Relaxed crystal structures

LiZn2PSe (R3m), relaxed in r2SCAN+rVV10:
{"group": "R3m", "cell": {"a": 4.008, "c": 19.655}, "sites": [["P", "3a", 0, 0, 0], ["Se", "3a", 0, 0, 0.503], ["Zn", "3a", 0, 0, 0.1229], ["Zn", "3a", 0, 0, 0.6303], ["Li", "3a", 0, 0, 0.3739]]}

Zn5P2Se2 (P-4m2), relaxed in r2SCAN+rVV10:
{"group": "P-4m2", "cell": {"a": 3.959, "c": 11.385}, "sites": [["Zn", "1a", 0, 0, 0], ["Zn", "1b", 0.5, 0.5, 0], ["Zn", "2f", 0.5, 0.5, 0.2506], ["Zn", "1d", 0, 0, 0.5], ["P", "2g", 0, 0.5, 0.1263], ["Se", "2g", 0, 0.5, 0.6249]]}

Zn9P2Se6 (Imm2), relaxed in r2SCAN+rVV10:
{"group": "Imm2", "cell": {"a": 7.987, "b": 7.99, "c": 11.302}, "sites": [["Zn", "2a", 0, 0, 0.01], ["Zn", "2a", 0, 0, 0.2521], ["Zn", "2a", 0, 0, 0.743], ["Zn", "2b", 0, 0.5, 0.2533], ["Zn", "2b", 0, 0.5, 0.7275], ["Zn", "8e", 0.261, 0.2419, 0.0085], ["P", "4c", 0.2443, 0, 0.1285], ["Se", "4c", 0.2529, 0, 0.6245], ["Se", "4d", 0, 0.254, 0.8735], ["Se", "4d", 0, 0.2501, 0.3764]]}

MgZn8P2Se6 (Imm2), relaxed in r2SCAN+rVV10:
{"group": "Imm2", "cell": {"a": 8.031, "b": 8.009, "c": 11.343}, "sites": [["Mg", "2a", 0, 0, 0.0033], ["Zn", "2a", 0, 0, 0.2502], ["Zn", "2a", 0, 0, 0.7418], ["Zn", "2b", 0, 0.5, 0.2548], ["Zn", "2b", 0, 0.5, 0.7277], ["Zn", "8e", 0.2638, 0.2419, 0.0099], ["P", "4c", 0.2474, 0, 0.13], ["Se", "4c", 0.253, 0, 0.6253], ["Se", "4d", 0, 0.256, 0.8736], ["Se", "4d", 0, 0.2487, 0.3766]]}

Zn15SiSe6S10 (R3m), relaxed in r2SCAN+rVV10:
{"group": "R3m", "cell": {"a": 15.386, "c": 9.726}, "sites": [["Si", "3a", 0, 0, 1.0083], ["Zn", "9b", 0.1678, 0.8322, 0.3402], ["Zn", "9b", 0.9171, 0.0829, 0.3524], ["Zn", "9b", 0.0832, 0.9168, 0.659], ["Zn", "18c", 0.7566, 0.0018, -0.0078], ["S", "3a", 0, 0, 0.3098], ["S", "9b", 0.0803, 0.9197, 0.9009], ["S", "9b", 0.9156, 0.0844, 0.5923], ["S", "9b", 0.1665, 0.8335, 0.58], ["Se", "18c", 0.5834, 0.9152, 0.9118]]}

Zn8Se3S5 (I-43m), relaxed in r2SCAN+rVV10:
{"group": "I-43m", "cell": {"a": 10.938}, "sites": [["Zn", "8c", 0.1252, 0.1252, 0.1252], ["Zn", "24g", 0.1236, 0.1236, 0.6341], ["Se", "12d", 0.25, 0.5, 0], ["S", "8c", 0.2499, 0.2499, 0.2499], ["S", "12e", 0.2446, 0, 0]]}

Zn23SiSe18S6 (Cm), relaxed in r2SCAN+rVV10:
{"group": "Cm", "cell": {"a": 17.276, "b": 11.781, "c": 13.275, "beta": 129.13}, "sites": [["Si", "2a", 0.0055, 0, 0.9923], ["Zn", "2a", 0.8795, 0, 0.619], ["Zn", "2a", 0.75, 0, 0.2404], ["Zn", "2a", 0.6267, 0, 0.8784], ["Zn", "2a", 0.5006, 0, 0.4945], ["Zn", "2a", 0.3797, 0, 0.132], ["Zn", "2a", 0.2458, 0, 0.7452], ["Zn", "2a", 0.13, 0, 0.3933], ["Zn", "4b", -0.0008, 0.3314, -0.0014], ["Zn", "4b", 0.872, 0.3397, 0.6244], ["Zn", "4b", 0.7479, 0.3337, 0.2495], ["Zn", "4b", 0.6265, 0.3365, 0.861], ["Zn", "4b", 0.5064, 0.3314, 0.5099], ["Zn", "4b", 0.3703, 0.3373, 0.1306], ["Zn", "4b", 0.2503, 0.3323, 0.7483], ["Zn", "4b", 0.123, 0.34, 0.375], ["S", "2a", 0.039, 0, 0.8058], ["Se", "2a", 0.9065, 0, 0.46], ["S", "2a", 0.7782, 0, 0.0908], ["Se", "2a", 0.6554, 0, 0.7189], ["S", "2a", 0.5304, 0, 0.3445], ["Se", "2a", 0.4039, 0, 0.968], ["S", "2a", 0.2824, 0, 0.6016], ["Se", "2a", 0.1537, 0, 0.2304], ["Se", "4b", 0.032, 0.3298, 0.8438], ["Se", "4b", 0.9058, 0.3347, 0.4706], ["Se", "4b", 0.7773, 0.3353, 0.0918], ["S", "4b", 0.6618, 0.331, 0.7169], ["Se", "4b", 0.5315, 0.3308, 0.348], ["Se", "4b", 0.4047, 0.3367, 0.9766], ["Se", "4b", 0.2828, 0.3348, 0.5944], ["Se", "4b", 0.1551, 0.3356, 0.2195]]}

MgZn13P4Se8 (P-42m), relaxed in r2SCAN+rVV10:
{"group": "P-42m", "cell": {"a": 5.638, "c": 17.008}, "sites": [["Zn", "1a", 0, 0, 0], ["Mg", "1d", 0.5, 0.5, 0], ["Zn", "2e", 0.5, 0, 0], ["Zn", "2g", 0, 0, 0.1675], ["Zn", "2h", 0.5, 0.5, 0.1694], ["Zn", "4m", 0, 0.5, 0.3341], ["Zn", "1c", 0, 0, 0.5], ["Zn", "1b", 0.5, 0.5, 0.5], ["P", "4n", 0.2473, 0.2473, 0.0857], ["Se", "4n", 0.2495, 0.2495, 0.7488], ["Se", "4n", 0.25, 0.25, 0.417]]}

MgZn17P4Se4S8 (P-42m), relaxed in r2SCAN+rVV10:
{"group": "P-42m", "cell": {"a": 5.53, "c": 21.915}, "sites": [["Zn", "1a", 0, 0, 0], ["Mg", "1d", 0.5, 0.5, 0], ["Zn", "2e", 0.5, 0, 0], ["Zn", "2g", 0, 0, 0.1322], ["Zn", "2h", 0.5, 0.5, 0.1328], ["Zn", "4m", 0, 0.5, 0.2505], ["Zn", "2g", 0, 0, 0.382], ["Zn", "2h", 0.5, 0.5, 0.3819], ["Zn", "2f", 0.5, 0, 0.5], ["P", "4n", 0.2472, 0.2472, 0.0675], ["S", "4n", 0.2501, 0.2501, 0.8085], ["Se", "4n", 0.2499, 0.2499, 0.3162], ["S", "4n", 0.25, 0.25, 0.559]]}

Mg2Zn16P6Se9 (F222), relaxed in r2SCAN+rVV10:
{"group": "F222", "cell": {"a": 5.647, "b": 16.931, "c": 28.375}, "sites": [["Zn", "4a", 0, 0, 0], ["Mg", "8f", 0, 0.3334, 0], ["Zn", "4b", 0, 0, 0.5], ["Zn", "8f", 0, 0.1654, 0], ["Zn", "8g", 0, 0, 0.1006], ["Zn", "16k", -0.0002, 0.3333, 0.1015], ["Zn", "8g", 0, 0, 0.7004], ["Zn", "16k", -0.0006, 0.1665, 0.2003], ["P", "16k", 0.2476, 0.0821, 0.0514], ["P", "8h", 0.25, 0.25, 0.9477], ["Se", "16k", 0.25, 0.083, 0.8493], ["Se", "8h", 0.25, 0.25, 0.1508], ["Se", "8i", 0.25, 0.0834, 0.25], ["Se", "4d", 0.25, 0.25, 0.75]]}

MgZn8As2Se6 (Imm2), relaxed in r2SCAN+rVV10:
{"group": "Imm2", "cell": {"a": 8.138, "b": 8.08, "c": 11.423}, "sites": [["Mg", "2a", 0, 0, 0.0058], ["Zn", "2a", 0, 0, 0.2543], ["Zn", "2a", 0, 0, 0.7402], ["Zn", "2b", 0, 0.5, 0.2538], ["Zn", "2b", 0, 0.5, 0.7408], ["Zn", "8e", 0.2647, 0.2455, 0.008], ["As", "4c", 0.2511, 0, 0.1327], ["Se", "4c", 0.2527, 0, 0.6253], ["Se", "4d", 0, 0.2523, 0.8749], ["Se", "4d", 0, 0.2498, 0.3763]]}

MgZn8As2Se4S2 (Imm2), relaxed in r2SCAN+rVV10:
{"group": "Imm2", "cell": {"a": 8.043, "b": 7.973, "c": 11.333}, "sites": [["Mg", "2a", 0, 0, 0.0033], ["Zn", "2a", 0, 0, 0.2547], ["Zn", "2a", 0, 0, 0.734], ["Zn", "2b", 0, 0.5, 0.2467], ["Zn", "2b", 0, 0.5, 0.7394], ["Zn", "8e", 0.2638, 0.2531, 0.0108], ["As", "4c", 0.2505, 0, 0.132], ["S", "4c", 0.2511, 0, 0.6259], ["Se", "4d", 0, 0.2543, 0.8735], ["Se", "4d", 0, 0.2509, 0.3763]]}

Mg2Zn16P6Se9 (C222), relaxed in r2SCAN+rVV10:
{"group": "C222", "cell": {"a": 5.707, "b": 17.113, "c": 27.943}, "sites": [["Zn", "4k", 0.25, 0.25, 0.2607], ["Mg", "8l", 0.7486, 0.5838, 0.7449], ["Zn", "4k", 0.25, 0.25, 0.7578], ["Zn", "8l", 0.751, 0.4159, 0.7573], ["Zn", "4k", 0.25, 0.25, 0.1503], ["Zn", "8l", 0.7517, 0.5837, 0.8513], ["Zn", "4k", 0.25, 0.25, 0.9501], ["Zn", "8l", 0.7494, 0.4164, 0.9503], ["Zn", "4k", 0.25, 0.25, 0.6493], ["Zn", "8l", 0.7512, 0.4164, 0.6492], ["Zn", "4k", 0.25, 0.25, 0.4503], ["Zn", "8l", 0.7497, 0.5831, 0.5498], ["P", "4i", 0, 0, 0.8029], ["P", "8l", -0.0013, 0.3327, 0.8022], ["P", "4j", 0, 0.5, 0.6972], ["P", "8l", -0.006, 0.1687, 0.6977], ["Se", "4j", 0, 0.5, 0.9009], ["Se", "8l", -0.0008, 0.167, 0.9004], ["Se", "2a", 0, 0, 0], ["Se", "4g", 0, 0.3332, 0], ["Se", "4i", 0, 0, 0.5996], ["Se", "8l", 0.0009, 0.3332, 0.5993], ["Se", "2c", 0.5, 0, 0.5], ["Se", "4h", 0, 0.1665, 0.5]]}

Mg2Zn16P6Se9 (F222), relaxed in r2SCAN+rVV10:
{"group": "F222", "cell": {"a": 5.63, "b": 16.91, "c": 28.705}, "sites": [["Zn", "4a", 0, 0, 0], ["Zn", "8f", 0, 0.3338, 0], ["Zn", "4b", 0, 0, 0.5], ["Zn", "8f", 0, 0.1662, 0], ["Zn", "8g", 0, 0, 0.0988], ["Zn", "16k", -0.0005, 0.3325, 0.0991], ["Mg", "8g", 0, 0, 0.6985], ["Zn", "16k", 0.0005, 0.1692, 0.1992], ["P", "16k", 0.2511, 0.0831, 0.05], ["P", "8h", 0.25, 0.25, 0.9505], ["Se", "16k", 0.2401, 0.0866, 0.8524], ["Se", "8h", 0.25, 0.25, 0.1487], ["Se", "8i", 0.25, 0.0889, 0.25], ["Se", "4d", 0.25, 0.25, 0.75]]}
